Relaxed structures: P42/ncm AuBr(001) on Fd-3m Ge(100)

1 cell of AuBr(001) on 1 of Ge(100), with [010] along [011]; the film is strained by −4.4% and −4.4% in the plane and +4.7% along its normal. The learned potential PET-MAD placed the film on the substrate, for up to three pairs of terminations. DFT then relaxed up to 6 Å on each side of the interface, with the rest of the substrate held and the rest of the film rigid, and the same atoms of each slab alone.

The strained slab of P42/ncm AuBr(001) alone (6 Au and 6 Br atoms), relaxed in r2SCAN+rVV10:
12
Lattice="4.0008 0 0 0 4.0008 0 0 0 30.24" pbc="T T F"
Br 1.321 1.526 6.505
Au 0.326 0.522 8.578
Au 2.323 2.52 8.575
Br 3.324 3.524 10.638
Br 1.327 1.518 13.054
Au 2.327 0.527 15.121
Au 0.329 2.527 15.114
Br 3.327 3.525 17.18
Br 1.327 1.53 19.604
Au 0.326 0.521 21.665
Au 2.331 2.527 21.662
Br 3.328 3.526 23.735
